Relaxed structures: Pm-3m RbCaF3(100) on Amm2 BaTiO3(100)

4 cells of RbCaF3(100) on 5 of BaTiO3(100), with [001] along [031]; the film is strained by +1.2% and +1.0% in the plane and −0.1% along its normal. The learned potential PET-MAD placed the film on the substrate, for up to three pairs of terminations. DFT then relaxed up to 6 Å on each side of the interface, with the rest of the substrate held and the rest of the film rigid, and the same atoms of each slab alone.

The interface (25 Ba, 20 Ca, 60 F, 75 O, 20 Rb and 25 Ti atoms), relaxed in r2SCAN+rVV10:
225
Lattice="-8.0162 4.0134 0 -4.0345 -8.0268 0 0 0 53.76" pbc="T T F"
O -5.98 -5.962 6.999
Ba -8.033 -4.016 7.046
Ba -4.02 -4.016 7.046
O -9.983 -1.949 6.999
O -5.97 -1.949 6.999
O -1.956 -1.949 6.999
Ba -8.022 -0.002 7.046
Ba -4.009 -0.002 7.046
O -5.959 2.065 6.999
Ba -8.012 4.011 7.046
Ti -6.064 -6.054 8.891
O -7.977 -5.98 8.905
O -3.964 -5.98 8.905
O -10.003 -3.945 8.905
O -5.99 -3.945 8.905
Ti -10.067 -2.04 8.891
O -7.966 -1.967 8.905
Ti -6.053 -2.04 8.891
O -3.953 -1.967 8.905
Ti -2.04 -2.04 8.891
O -9.992 0.068 8.905
O -5.979 0.068 8.905
O -1.966 0.068 8.905
O -7.956 2.046 8.905
Ti -6.043 1.973 8.891
O -5.981 -5.965 10.934
Ba -12.045 -4.01 10.942
Ba -8.031 -4.01 10.942
Ba -4.018 -4.01 10.942
O -9.984 -1.951 10.934
O -5.971 -1.951 10.934
O -1.958 -1.951 10.934
Ba -8.021 0.003 10.942
Ba -4.007 0.003 10.942
O -5.96 2.062 10.934
Ti -6.077 -6.061 12.904
O -7.961 -5.971 12.904
O -3.948 -5.971 12.904
O -9.995 -3.932 12.904
O -5.982 -3.932 12.904
Ti -10.08 -2.048 12.904
O -7.951 -1.958 12.904
Ti -6.067 -2.048 12.904
O -3.937 -1.958 12.904
Ti -2.054 -2.048 12.904
O -9.985 0.081 12.904
O -5.971 0.081 12.904
O -1.958 0.081 12.904
Ti -6.056 1.965 12.904
O -7.94 2.055 12.904
O -5.981 -5.965 14.89
Ba -12.045 -4.008 14.89
Ba -8.032 -4.008 14.89
Ba -4.019 -4.008 14.89
O -9.984 -1.952 14.89
O -5.97 -1.952 14.89
O -1.957 -1.952 14.89
Ba -8.022 0.005 14.89
Ba -4.008 0.005 14.89
O -5.96 2.062 14.89
Ti -6.077 -6.061 16.875
O -7.961 -5.971 16.875
O -3.948 -5.971 16.875
O -9.995 -3.932 16.875
O -5.982 -3.932 16.875
Ti -10.08 -2.048 16.875
O -7.951 -1.958 16.875
Ti -6.067 -2.048 16.875
O -3.937 -1.958 16.875
Ti -2.054 -2.048 16.875
O -9.985 0.081 16.875
O -5.971 0.081 16.875
O -1.958 0.081 16.875
Ti -6.056 1.965 16.875
O -7.94 2.055 16.875
O -5.981 -5.965 18.861
Ba -12.045 -4.008 18.861
Ba -8.032 -4.008 18.861
Ba -4.019 -4.008 18.861
O -9.984 -1.952 18.861
O -5.97 -1.952 18.861
O -1.957 -1.952 18.861
Ba -8.022 0.005 18.861
Ba -4.008 0.005 18.861
O -5.96 2.062 18.861
Ti -6.069 -6.091 20.843
O -3.923 -5.969 20.838
O -5.984 -3.925 20.843
Ti -6.096 -2.073 20.835
Ti -10.079 -2.048 20.836
O -3.936 -1.955 20.844
Ti -2.081 -2.048 20.85
O -7.956 -1.95 20.829
O -1.947 0.082 20.824
Ti -6.07 1.963 20.823
O -7.949 -5.972 20.855
O -9.988 -3.922 20.858
O -9.978 0.095 20.857
O -5.976 0.111 20.85
O -7.918 2.069 20.861
O -5.905 -6.005 22.794
Ba -8.053 -4.043 22.841
O -6.017 -1.96 22.795
O -1.985 -1.9 22.819
Ba -4.049 0.04 22.814
Ba -11.989 -4.041 22.916
Ba -4.013 -4.041 22.873
O -9.962 -1.927 22.853
Ba -8.027 0.066 22.903
O -5.962 2.065 22.917
Ti -6.005 -6.147 24.742
O -6.058 -3.98 24.715
Ti -6.14 -2.17 24.701
O -4.087 -1.899 24.703
O -1.929 0.049 24.739
O -3.865 -6.019 24.846
O -7.825 -5.946 24.762
O -1.911 -3.718 24.821
Ti -9.994 -1.986 24.786
O -7.947 -1.918 24.768
Ti -2.292 -1.934 24.755
O -5.916 0.056 24.876
Ti -6.005 1.892 24.857
O -9.871 -3.811 25.03
O -7.772 2.094 25.055
F -5.88 -6.014 26.721
F -6.014 -2.369 26.73
F -2.509 -1.717 26.735
F -9.911 -1.469 26.709
Ca -7.654 -4.411 26.753
F -5.265 1.855 26.756
Ca -4.845 -0.447 26.915
Ca -11.396 -3.334 26.998
Ca -8.713 0.811 26.993
F -6.884 -0.04 27.771
F -8.104 2.841 27.83
F -9.402 -3.78 27.883
F -7.061 -4.756 28.965
Rb -4.198 -3.84 29.046
F -3.588 -6.557 29.056
F -4.582 -0.796 29.056
F -9.453 0.708 29.074
Rb -8.231 -1.86 29.308
Rb -2.031 0.169 29.275
Rb -6.068 2.105 29.391
F -5.153 -5.872 31.249
Ca -7.157 -4.869 31.249
F -9.161 -3.866 31.249
Ca -11.166 -2.862 31.249
F -6.149 -2.862 31.249
F -3.136 -1.859 31.249
F -10.157 -0.856 31.249
Ca -5.14 -0.856 31.249
F -7.144 0.148 31.249
Ca -9.148 1.151 31.249
F -4.132 1.151 31.249
F -8.14 3.158 31.249
F -7.157 -4.869 33.465
Rb -4.145 -3.866 33.465
F -11.166 -2.862 33.465
Rb -8.153 -1.859 33.465
F -5.14 -0.856 33.465
Rb -2.127 0.148 33.465
F -9.148 1.151 33.465
Rb -6.136 2.154 33.465
F -5.153 -5.872 35.68
Ca -7.157 -4.869 35.68
F -9.161 -3.866 35.68
Ca -11.166 -2.862 35.68
F -6.149 -2.862 35.68
F -3.136 -1.859 35.68
F -10.157 -0.856 35.68
Ca -5.14 -0.856 35.68
F -7.144 0.148 35.68
Ca -9.148 1.151 35.68
F -4.132 1.151 35.68
F -8.14 3.158 35.68
F -7.157 -4.869 37.896
Rb -4.145 -3.866 37.896
F -11.166 -2.862 37.896
Rb -8.153 -1.859 37.896
F -5.14 -0.856 37.896
Rb -2.127 0.148 37.896
F -9.148 1.151 37.896
Rb -6.136 2.154 37.896
F -5.153 -5.872 40.111
Ca -7.157 -4.869 40.111
F -9.161 -3.866 40.111
Ca -11.166 -2.862 40.111
F -6.149 -2.862 40.111
F -3.136 -1.859 40.111
F -10.157 -0.856 40.111
Ca -5.14 -0.856 40.111
F -7.144 0.148 40.111
Ca -9.148 1.151 40.111
F -4.132 1.151 40.111
F -8.14 3.158 40.111
F -7.155 -4.864 42.318
Rb -4.151 -3.868 42.284
F -11.164 -2.857 42.318
Rb -8.159 -1.861 42.284
F -5.138 -0.85 42.318
Rb -2.134 0.146 42.284
F -9.146 1.156 42.318
Rb -6.142 2.153 42.284
F -5.159 -5.874 44.506
Ca -7.163 -4.868 44.543
F -9.167 -3.867 44.506
Ca -11.171 -2.861 44.543
F -6.154 -2.858 44.502
F -3.142 -1.861 44.506
F -10.162 -0.852 44.502
Ca -5.145 -0.854 44.543
F -7.15 0.146 44.506
Ca -9.153 1.152 44.543
F -4.136 1.155 44.502
F -8.145 3.162 44.502
Rb -4.146 -3.861 46.495
Rb -8.154 -1.854 46.495
Rb -2.129 0.153 46.495
Rb -6.137 2.16 46.495
F -7.159 -4.861 46.735
F -11.167 -2.854 46.735
F -5.142 -0.848 46.735
F -9.15 1.159 46.735

The strained slab of Pm-3m RbCaF3(100) alone (20 Ca, 60 F and 20 Rb atoms), relaxed in r2SCAN+rVV10:
100
Lattice="-8.0162 4.0134 0 -4.0345 -8.0268 0 0 0 33.6" pbc="T T F"
F -5.161 -5.865 6.891
Ca -7.165 -4.861 6.883
F -9.169 -3.858 6.891
Ca -11.173 -2.854 6.883
F -6.157 -2.854 6.901
F -3.144 -1.851 6.891
F -10.166 -0.847 6.901
Ca -5.148 -0.848 6.883
F -7.152 0.155 6.891
Ca -9.156 1.159 6.883
F -4.14 1.159 6.901
F -8.148 3.166 6.901
F -7.164 -4.863 9.031
Rb -4.151 -3.857 9
F -11.172 -2.856 9.031
Rb -8.159 -1.85 9
F -5.147 -0.849 9.031
Rb -2.134 0.156 9
F -9.155 1.157 9.031
Rb -6.142 2.163 9
F -5.158 -5.866 11.242
Ca -7.162 -4.863 11.242
F -9.166 -3.859 11.242
Ca -11.17 -2.856 11.242
F -6.153 -2.856 11.242
F -3.141 -1.853 11.242
F -10.162 -0.849 11.242
Ca -5.145 -0.849 11.242
F -7.149 0.154 11.242
Ca -9.153 1.157 11.242
F -4.136 1.157 11.242
F -8.144 3.164 11.242
F -7.162 -4.863 13.457
Rb -4.149 -3.859 13.457
F -11.17 -2.856 13.457
Rb -8.158 -1.853 13.457
F -5.145 -0.849 13.457
Rb -2.132 0.154 13.457
F -9.153 1.157 13.457
Rb -6.14 2.161 13.457
F -5.158 -5.866 15.672
Ca -7.162 -4.863 15.672
F -9.166 -3.859 15.672
Ca -11.17 -2.856 15.672
F -6.153 -2.856 15.672
F -3.141 -1.853 15.672
F -10.162 -0.849 15.672
Ca -5.145 -0.849 15.672
F -7.149 0.154 15.672
Ca -9.153 1.157 15.672
F -4.136 1.157 15.672
F -8.144 3.164 15.672
F -7.162 -4.863 17.888
Rb -4.149 -3.859 17.888
F -11.17 -2.856 17.888
Rb -8.158 -1.853 17.888
F -5.145 -0.849 17.888
Rb -2.132 0.154 17.888
F -9.153 1.157 17.888
Rb -6.14 2.161 17.888
F -5.158 -5.866 20.103
Ca -7.162 -4.863 20.103
F -9.166 -3.859 20.103
Ca -11.17 -2.856 20.103
F -6.153 -2.856 20.103
F -3.141 -1.853 20.103
F -10.162 -0.849 20.103
Ca -5.145 -0.849 20.103
F -7.149 0.154 20.103
Ca -9.153 1.157 20.103
F -4.136 1.157 20.103
F -8.144 3.164 20.103
F -7.16 -4.857 22.31
Rb -4.156 -3.861 22.276
F -11.168 -2.851 22.31
Rb -8.164 -1.855 22.276
F -5.143 -0.844 22.31
Rb -2.139 0.152 22.276
F -9.151 1.163 22.31
Rb -6.147 2.159 22.276
F -5.164 -5.868 24.498
Ca -7.167 -4.862 24.535
F -9.172 -3.861 24.498
Ca -11.175 -2.855 24.535
F -6.158 -2.852 24.495
F -3.147 -1.854 24.498
F -10.167 -0.845 24.495
Ca -5.15 -0.848 24.535
F -7.155 0.152 24.498
Ca -9.158 1.159 24.535
F -4.141 1.161 24.495
F -8.149 3.168 24.495
Rb -4.151 -3.854 26.487
Rb -8.159 -1.848 26.487
Rb -2.134 0.159 26.487
Rb -6.142 2.166 26.487
F -7.164 -4.855 26.727
F -11.172 -2.848 26.727
F -5.147 -0.842 26.727
F -9.155 1.165 26.727

The interface (25 Ba, 20 Ca, 60 F, 75 O, 20 Rb and 25 Ti atoms), relaxed in r2SCAN+rVV10:
225
Lattice="-8.0162 4.0134 0 -4.0345 -8.0268 0 0 0 53.76" pbc="T T F"
O -5.98 -5.962 6.959
Ba -8.033 -4.016 7.006
Ba -4.02 -4.016 7.006
O -9.983 -1.949 6.959
O -5.97 -1.949 6.959
O -1.956 -1.949 6.959
Ba -8.022 -0.002 7.006
Ba -4.009 -0.002 7.006
O -5.959 2.065 6.959
Ba -8.012 4.011 7.006
Ti -6.064 -6.054 8.851
O -7.977 -5.98 8.865
O -3.964 -5.98 8.865
O -10.003 -3.945 8.865
O -5.99 -3.945 8.865
Ti -10.067 -2.04 8.851
O -7.966 -1.967 8.865
Ti -6.053 -2.04 8.851
O -3.953 -1.967 8.865
Ti -2.04 -2.04 8.851
O -9.992 0.068 8.865
O -5.979 0.068 8.865
O -1.966 0.068 8.865
O -7.956 2.046 8.865
Ti -6.043 1.973 8.851
O -5.981 -5.965 10.893
Ba -12.045 -4.01 10.902
Ba -8.031 -4.01 10.902
Ba -4.018 -4.01 10.902
O -9.984 -1.951 10.893
O -5.971 -1.951 10.893
O -1.958 -1.951 10.893
Ba -8.021 0.003 10.902
Ba -4.007 0.003 10.902
O -5.96 2.062 10.893
Ti -6.077 -6.061 12.864
O -7.961 -5.971 12.864
O -3.948 -5.971 12.864
O -9.995 -3.932 12.864
O -5.982 -3.932 12.864
Ti -10.08 -2.048 12.864
O -7.951 -1.958 12.864
Ti -6.067 -2.048 12.864
O -3.937 -1.958 12.864
Ti -2.054 -2.048 12.864
O -9.985 0.081 12.864
O -5.971 0.081 12.864
O -1.958 0.081 12.864
Ti -6.056 1.965 12.864
O -7.94 2.055 12.864
O -5.981 -5.965 14.849
Ba -12.045 -4.008 14.849
Ba -8.032 -4.008 14.849
Ba -4.019 -4.008 14.849
O -9.984 -1.952 14.849
O -5.97 -1.952 14.849
O -1.957 -1.952 14.849
Ba -8.022 0.005 14.849
Ba -4.008 0.005 14.849
O -5.96 2.062 14.849
Ti -6.077 -6.061 16.835
O -7.961 -5.971 16.835
O -3.948 -5.971 16.835
O -9.995 -3.932 16.835
O -5.982 -3.932 16.835
Ti -10.08 -2.048 16.835
O -7.951 -1.958 16.835
Ti -6.067 -2.048 16.835
O -3.937 -1.958 16.835
Ti -2.054 -2.048 16.835
O -9.985 0.081 16.835
O -5.971 0.081 16.835
O -1.958 0.081 16.835
Ti -6.056 1.965 16.835
O -7.94 2.055 16.835
O -5.981 -5.965 18.821
Ba -12.045 -4.008 18.821
Ba -8.032 -4.008 18.821
Ba -4.019 -4.008 18.821
O -9.984 -1.952 18.821
O -5.97 -1.952 18.821
O -1.957 -1.952 18.821
Ba -8.022 0.005 18.821
Ba -4.008 0.005 18.821
O -5.96 2.062 18.821
Ti -6.102 -6.085 20.738
O -7.953 -5.967 20.779
O -3.943 -5.963 20.801
O -9.99 -3.911 20.82
O -5.982 -3.917 20.794
Ti -10.109 -2.051 20.811
Ti -6.085 -2.068 20.793
Ti -2.053 -2.062 20.826
O -7.936 -1.951 20.816
O -3.923 -1.954 20.815
O -9.975 0.092 20.807
O -5.96 0.087 20.817
O -1.952 0.097 20.79
Ti -6.057 1.947 20.814
O -7.912 2.059 20.815
O -6.011 -5.951 22.722
Ba -8.086 -3.97 22.849
Ba -4.01 -3.97 22.815
O -5.972 -1.984 22.829
O -10.011 -1.916 22.815
O -1.923 -1.931 22.783
Ba -4.018 -0.039 22.825
O -5.899 2.058 22.818
Ba -8.002 -0.003 22.853
Ba -7.979 3.976 22.873
Ti -6.093 -6.067 24.521
O -4.016 -5.899 24.748
O -9.929 0.119 24.724
O -7.898 -5.91 24.823
O -5.984 -3.96 24.805
O -10.017 -3.789 24.808
Ti -6.094 -2.122 24.751
Ti -2.049 -2.095 24.785
Ti -10.206 -1.987 24.76
O -3.869 -1.984 24.769
O -7.888 -1.929 24.829
O -5.899 0.074 24.805
O -1.945 0.164 24.758
Ti -6.015 1.903 24.782
O -7.813 2.036 24.773
F -1.76 -1.864 26.702
F -10.137 -1.56 26.81
Rb -3.907 -0.249 26.809
F -5.685 1.955 26.837
F -5.978 -2.122 26.877
Rb -7.843 0.158 26.933
Rb -8.451 -3.686 26.962
Rb -4.85 -4.975 27.221
F -2.367 0.633 28.951
F -7.036 -4.495 29.124
Ca -10.224 -0.586 29.12
Ca -0.386 -0.52 29.09
F -3.525 -6.447 29.235
Ca -6.135 -2.364 29.165
F -8.259 -1.65 29.201
Ca -4.409 1.729 29.189
F -4.111 -3.357 29.251
F -5.375 -0.272 29.311
F -9.071 1.355 29.367
F -6.289 2.833 29.515
Rb -5.292 -5.505 31.348
F -6.238 -2.437 31.335
F -10.256 -0.597 31.316
F -0.522 -0.413 31.295
F -4.169 1.626 31.327
Rb -9.305 -3.388 31.408
Rb -3.249 -1.453 31.358
Rb -7.308 0.557 31.393
F -3.298 -6.467 33.528
F -7.306 -4.46 33.528
Ca -2.289 -4.46 33.528
F -4.293 -3.457 33.528
Ca -6.298 -2.454 33.528
F -1.281 -2.454 33.528
F -8.302 -1.45 33.528
F -5.289 -0.447 33.528
Ca -0.272 -0.447 33.528
F -2.276 0.556 33.528
Ca -4.28 1.56 33.528
F -6.284 2.563 33.528
Rb -5.302 -5.463 35.743
F -2.289 -4.46 35.743
Rb -9.31 -3.457 35.743
F -6.298 -2.454 35.743
Rb -3.285 -1.45 35.743
F -0.272 -0.447 35.743
Rb -7.293 0.556 35.743
F -4.28 1.56 35.743
F -3.298 -6.467 37.959
F -7.306 -4.46 37.959
Ca -2.289 -4.46 37.959
F -4.293 -3.457 37.959
Ca -6.298 -2.454 37.959
F -1.281 -2.454 37.959
F -8.302 -1.45 37.959
F -5.289 -0.447 37.959
Ca -0.272 -0.447 37.959
F -2.276 0.556 37.959
Ca -4.28 1.56 37.959
F -6.284 2.563 37.959
Rb -5.302 -5.463 40.174
F -2.289 -4.46 40.174
Rb -9.31 -3.457 40.174
F -6.298 -2.454 40.174
Rb -3.285 -1.45 40.174
F -0.272 -0.447 40.174
Rb -7.293 0.556 40.174
F -4.28 1.56 40.174
F -3.298 -6.467 42.389
F -7.306 -4.46 42.389
Ca -2.289 -4.46 42.389
F -4.293 -3.457 42.389
Ca -6.298 -2.454 42.389
F -1.281 -2.454 42.389
F -8.302 -1.45 42.389
F -5.289 -0.447 42.389
Ca -0.272 -0.447 42.389
F -2.276 0.556 42.389
Ca -4.28 1.56 42.389
F -6.284 2.563 42.389
Rb -5.306 -5.46 44.63
F -2.289 -4.458 44.606
Rb -9.314 -3.454 44.63
F -6.297 -2.451 44.606
Rb -3.288 -1.447 44.63
F -0.272 -0.444 44.606
Rb -7.296 0.56 44.63
F -4.28 1.562 44.606
F -3.309 -6.461 46.749
F -7.317 -4.455 46.749
F -1.292 -2.448 46.749
F -5.3 -0.441 46.749
Ca -2.294 -4.459 46.755
F -4.299 -3.456 46.764
Ca -6.302 -2.452 46.755
F -8.307 -1.45 46.764
Ca -0.277 -0.445 46.755
F -2.282 0.557 46.764
Ca -4.285 1.561 46.755
F -6.29 2.564 46.764

The strained slab of Pm-3m RbCaF3(100) alone (20 Ca, 60 F and 20 Rb atoms), relaxed in r2SCAN+rVV10:
100
Lattice="-8.0162 4.0134 0 -4.0345 -8.0268 0 0 0 33.6" pbc="T T F"
F -2.147 -4.201 6.896
F -6.428 -2.733 6.895
F -0.433 -0.714 6.896
F -4.115 1.802 6.895
Rb -5.428 -5.412 7.103
Rb -9.169 -3.525 7.107
Rb -3.167 -1.508 7.105
Rb -7.435 0.62 7.108
F -3.369 -6.438 8.923
F -5.36 -0.418 8.922
Ca -2.289 -4.47 9.064
F -4.256 -3.393 9.106
Ca -6.295 -2.46 9.064
F -8.337 -1.533 9.107
Ca -0.271 -0.453 9.064
F -2.313 0.474 9.135
Ca -4.279 1.55 9.064
F -6.247 2.627 9.077
F -7.24 -4.501 9.287
F -9.225 1.517 9.293
Rb -5.268 -5.477 11.323
F -2.35 -4.574 11.285
Rb -9.317 -3.469 11.321
F -6.236 -2.356 11.284
Rb -3.295 -1.459 11.319
F -0.195 -0.355 11.285
Rb -7.264 0.543 11.33
F -4.354 1.456 11.284
F -3.289 -6.478 13.488
F -7.297 -4.471 13.488
Ca -2.281 -4.471 13.488
F -4.285 -3.467 13.488
Ca -6.289 -2.464 13.488
F -1.272 -2.464 13.488
F -8.293 -1.461 13.488
F -5.28 -0.457 13.488
Ca -0.263 -0.457 13.488
F -2.267 0.546 13.488
Ca -4.271 1.549 13.488
F -6.276 2.553 13.488
Rb -5.293 -5.474 15.703
F -2.281 -4.471 15.703
Rb -9.301 -3.467 15.703
F -6.289 -2.464 15.703
Rb -3.276 -1.461 15.703
F -0.263 -0.457 15.703
Rb -7.284 0.546 15.703
F -4.271 1.549 15.703
F -3.289 -6.478 17.919
F -7.297 -4.471 17.919
Ca -2.281 -4.471 17.919
F -4.285 -3.467 17.919
Ca -6.289 -2.464 17.919
F -1.272 -2.464 17.919
F -8.293 -1.461 17.919
F -5.28 -0.457 17.919
Ca -0.263 -0.457 17.919
F -2.267 0.546 17.919
Ca -4.271 1.549 17.919
F -6.276 2.553 17.919
Rb -5.293 -5.474 20.134
F -2.281 -4.471 20.134
Rb -9.301 -3.467 20.134
F -6.289 -2.464 20.134
Rb -3.276 -1.461 20.134
F -0.263 -0.457 20.134
Rb -7.284 0.546 20.134
F -4.271 1.549 20.134
F -3.289 -6.478 22.349
F -7.297 -4.471 22.349
Ca -2.281 -4.471 22.349
F -4.285 -3.467 22.349
Ca -6.289 -2.464 22.349
F -1.272 -2.464 22.349
F -8.293 -1.461 22.349
F -5.28 -0.457 22.349
Ca -0.263 -0.457 22.349
F -2.267 0.546 22.349
Ca -4.271 1.549 22.349
F -6.276 2.553 22.349
Rb -5.297 -5.471 24.59
F -2.28 -4.468 24.566
Rb -9.305 -3.464 24.59
F -6.288 -2.462 24.566
Rb -3.28 -1.458 24.59
F -0.263 -0.455 24.566
Rb -7.288 0.549 24.59
F -4.271 1.552 24.566
F -3.3 -6.472 26.71
F -7.308 -4.465 26.71
Ca -2.285 -4.469 26.715
F -4.29 -3.467 26.725
Ca -6.293 -2.463 26.715
F -1.283 -2.459 26.71
F -8.298 -1.46 26.725
F -5.291 -0.452 26.71
Ca -0.268 -0.456 26.715
F -2.273 0.547 26.725
Ca -4.276 1.551 26.715
F -6.281 2.553 26.725

The interface (25 Ba, 20 Ca, 60 F, 75 O, 20 Rb and 25 Ti atoms), relaxed in r2SCAN+rVV10:
225
Lattice="-8.0162 4.0134 0 -4.0345 -8.0268 0 0 0 53.76" pbc="T T F"
O -7.891 -5.929 6.789
O -3.878 -5.929 6.789
O -9.95 -3.867 6.791
O -5.936 -3.867 6.791
O -7.881 -1.916 6.789
O -3.867 -1.916 6.789
O -9.939 0.146 6.791
O -5.926 0.146 6.791
O -1.912 0.146 6.791
O -7.87 2.098 6.789
Ti -6.092 -6.077 6.91
Ti -10.095 -2.063 6.91
Ti -6.081 -2.063 6.91
Ti -2.068 -2.063 6.91
Ti -6.071 1.95 6.91
Ba -12.043 -4.007 8.707
Ba -8.029 -4.007 8.707
Ba -4.016 -4.007 8.707
Ba -8.018 0.006 8.707
Ba -4.005 0.006 8.707
O -5.973 -5.959 8.789
O -9.976 -1.945 8.789
O -5.963 -1.945 8.789
O -1.949 -1.945 8.789
O -5.952 2.068 8.789
Ti -6.096 -6.079 10.792
O -7.94 -5.962 10.776
O -3.927 -5.962 10.776
O -9.984 -3.913 10.776
O -5.971 -3.913 10.776
Ti -10.099 -2.066 10.792
Ti -6.086 -2.066 10.792
Ti -2.073 -2.066 10.792
O -7.93 -1.949 10.776
O -3.916 -1.949 10.776
O -9.974 0.1 10.776
O -5.96 0.1 10.776
O -1.947 0.1 10.776
Ti -6.075 1.947 10.792
O -7.919 2.064 10.776
O -5.981 -5.965 12.757
Ba -12.045 -4.008 12.757
Ba -8.032 -4.008 12.757
Ba -4.019 -4.008 12.757
O -9.984 -1.952 12.757
O -5.97 -1.952 12.757
O -1.957 -1.952 12.757
Ba -8.022 0.005 12.757
Ba -4.008 0.005 12.757
O -5.96 2.062 12.757
Ti -6.077 -6.061 14.743
O -7.961 -5.971 14.743
O -3.948 -5.971 14.743
O -9.995 -3.932 14.743
O -5.982 -3.932 14.743
Ti -10.08 -2.048 14.743
O -7.951 -1.958 14.743
Ti -6.067 -2.048 14.743
O -3.937 -1.958 14.743
Ti -2.054 -2.048 14.743
O -9.985 0.081 14.743
O -5.971 0.081 14.743
O -1.958 0.081 14.743
Ti -6.056 1.965 14.743
O -7.94 2.055 14.743
O -5.981 -5.965 16.728
Ba -12.045 -4.008 16.728
Ba -8.032 -4.008 16.728
Ba -4.019 -4.008 16.728
O -9.984 -1.952 16.728
O -5.97 -1.952 16.728
O -1.957 -1.952 16.728
Ba -8.022 0.005 16.728
Ba -4.008 0.005 16.728
O -5.96 2.062 16.728
Ti -6.077 -6.061 18.714
O -7.961 -5.971 18.714
O -3.948 -5.971 18.714
O -9.995 -3.932 18.714
O -5.982 -3.932 18.714
Ti -10.08 -2.048 18.714
O -7.951 -1.958 18.714
Ti -6.067 -2.048 18.714
O -3.937 -1.958 18.714
Ti -2.054 -2.048 18.714
O -9.985 0.081 18.714
O -5.971 0.081 18.714
O -1.958 0.081 18.714
Ti -6.056 1.965 18.714
O -7.94 2.055 18.714
O -5.976 -5.957 20.641
Ba -12.031 -4.005 20.678
Ba -8.044 -4.017 20.672
Ba -4.025 -3.991 20.674
O -1.941 -1.967 20.709
O -9.977 -1.935 20.704
O -5.99 -1.943 20.707
Ba -8.022 0.01 20.689
Ba -3.998 -0.007 20.674
O -5.974 2.04 20.712
O -7.99 -6.005 22.641
O -3.957 -5.947 22.637
O -6.024 -3.93 22.638
O -1.94 0.064 22.643
Ti -6.07 -6.057 22.69
O -10.003 -3.908 22.741
Ti -10.079 -1.989 22.724
Ti -6.129 -2.038 22.727
O -3.917 -1.97 22.741
Ti -1.993 -2.029 22.731
O -7.997 -1.94 22.743
O -5.988 0.024 22.733
Ti -6.03 1.903 22.733
O -7.913 2.033 22.745
O -9.955 0.097 22.756
O -5.981 -5.956 24.517
Ba -8.08 -4.07 24.523
Ba -4.09 -3.951 24.51
Ba -11.969 -3.932 24.52
Ba -3.942 -0.067 24.53
O -6.067 -2.099 24.686
O -10.144 -1.87 24.688
O -1.87 -1.811 24.684
O -5.822 1.957 24.681
Ba -8.04 0.014 24.843
F -4.08 -7.278 27.141
Ca -2.745 -5.441 27.057
F -7.941 -4.7 27.142
F -4.714 -4.055 27.139
F -1.939 -3.377 27.144
Ca -6.547 -2.721 27.058
Ca -1.437 -1.226 27.06
F -3.271 0.107 27.141
Ca -5.242 1.49 27.059
F -7.39 1.99 27.136
F -8.61 -1.924 27.155
F -6.038 -0.576 27.166
Rb -6.008 -5.976 29.059
F -2.894 -5.288 29.251
F -6.694 -2.876 29.251
F -1.283 -1.091 29.253
Rb -7.998 0.034 29.266
F -5.104 1.347 29.253
Rb -10.025 -3.981 29.426
Rb -3.992 -1.978 29.427
F -4.007 -6.993 31.448
F -8.015 -4.987 31.448
Ca -2.998 -4.987 31.448
F -5.002 -3.983 31.448
Ca -7.007 -2.98 31.448
F -1.99 -2.98 31.448
F -9.011 -1.976 31.448
F -5.998 -0.973 31.448
Ca -0.981 -0.973 31.448
F -2.985 0.03 31.448
Ca -4.989 1.034 31.448
F -6.993 2.037 31.448
Rb -6.011 -5.99 33.663
F -2.998 -4.987 33.663
Rb -10.019 -3.983 33.663
F -7.007 -2.98 33.663
Rb -3.994 -1.976 33.663
F -0.981 -0.973 33.663
Rb -8.002 0.03 33.663
F -4.989 1.034 33.663
F -4.007 -6.993 35.879
F -8.015 -4.987 35.879
Ca -2.998 -4.987 35.879
F -5.002 -3.983 35.879
Ca -7.007 -2.98 35.879
F -1.99 -2.98 35.879
F -9.011 -1.976 35.879
F -5.998 -0.973 35.879
Ca -0.981 -0.973 35.879
F -2.985 0.03 35.879
Ca -4.989 1.034 35.879
F -6.993 2.037 35.879
Rb -6.011 -5.99 38.094
F -2.998 -4.987 38.094
Rb -10.019 -3.983 38.094
F -7.007 -2.98 38.094
Rb -3.994 -1.976 38.094
F -0.981 -0.973 38.094
Rb -8.002 0.03 38.094
F -4.989 1.034 38.094
F -4.007 -6.993 40.309
F -8.015 -4.987 40.309
Ca -2.998 -4.987 40.309
F -5.002 -3.983 40.309
Ca -7.007 -2.98 40.309
F -1.99 -2.98 40.309
F -9.011 -1.976 40.309
F -5.998 -0.973 40.309
Ca -0.981 -0.973 40.309
F -2.985 0.03 40.309
Ca -4.989 1.034 40.309
F -6.993 2.037 40.309
Rb -6.018 -5.992 42.482
F -2.997 -4.981 42.516
Rb -10.026 -3.985 42.482
F -7.005 -2.974 42.516
Rb -4 -1.978 42.482
F -0.979 -0.968 42.516
Rb -8.009 0.029 42.482
F -4.987 1.039 42.516
F -4.012 -6.989 44.701
F -8.02 -4.982 44.701
Ca -3.004 -4.985 44.741
F -5.008 -3.985 44.705
Ca -7.012 -2.979 44.741
F -1.995 -2.976 44.701
F -9.016 -1.978 44.705
F -6.003 -0.969 44.701
Ca -0.986 -0.972 44.741
F -2.991 0.029 44.705
Ca -4.994 1.035 44.741
F -6.999 2.036 44.705
Rb -6.013 -5.985 46.693
Rb -10.021 -3.978 46.693
Rb -3.995 -1.971 46.693
Rb -8.003 0.035 46.693
F -3 -4.979 46.934
F -7.008 -2.972 46.934
F -0.983 -0.965 46.934
F -4.991 1.042 46.934
